Relaxed crystal structures

V4MoMn (P4/mmm), relaxed in r2SCAN:
{"group": "P4/mmm", "cell": {"a": 2.986, "c": 9.028}, "sites": [["V", "2g", 0, 0, 0.3391], ["V", "2h", 0.5, 0.5, 0.1701], ["Mo", "1a", 0, 0, 0], ["Mn", "1d", 0.5, 0.5, 0.5]]}

Zr2V2FeCo (Amm2), relaxed in r2SCAN:
{"group": "Amm2", "cell": {"a": 8.166, "b": 5.189, "c": 8.801}, "sites": [["Zr", "4c", 0.1994, 0, 0], ["Zr", "4c", 0.3162, 0, 0.3334], ["V", "2a", 0, 0, 0.493], ["V", "2b", 0.5, 0, 0.8243], ["V", "4d", 0, 0.2493, 0.251], ["Fe", "4c", 0.2572, 0, 0.6642], ["Co", "4e", 0.5, 0.2475, 0.0733]]}

Zr2V2FeCo (P21/m), relaxed in r2SCAN:
{"group": "P2_1/m", "cell": {"a": 5.076, "b": 8.314, "c": 5.075, "beta": 119.84}, "sites": [["Zr", "4f", 0.3351, 0.0639, 0.6683], ["V", "2a", 0, 0, 0], ["V", "2e", 0.8239, 0.25, 0.6417], ["Fe", "2e", 0.3375, 0.25, 0.1648], ["Co", "2e", 0.8299, 0.25, 0.1627]]}

V6MnSi (Pm-3), relaxed in r2SCAN:
{"group": "Pm-3", "cell": {"a": 4.681}, "sites": [["V", "6f", 0.247, 0, 0.5], ["Mn", "1a", 0, 0, 0], ["Si", "1b", 0.5, 0.5, 0.5]]}

MnV2O4 (Fd-3m), relaxed in r2SCAN:
{"group": "Fd-3m", "origin": 2, "cell": {"a": 8.469}, "sites": [["Mn", "8a", 0.125, 0.125, 0.125], ["V", "16d", 0.5, 0.5, 0.5], ["O", "32e", 0.2619, 0.2619, 0.2619]]}

MnV2O4 (I41/amd), relaxed in r2SCAN:
{"group": "I4_1/amd", "origin": 2, "cell": {"a": 6.1, "c": 8.117}, "sites": [["Mn", "4a", 0, 0.75, 0.125], ["V", "8d", 0, 0, 0.5], ["O", "16h", 0, 0.0311, 0.2545]]}
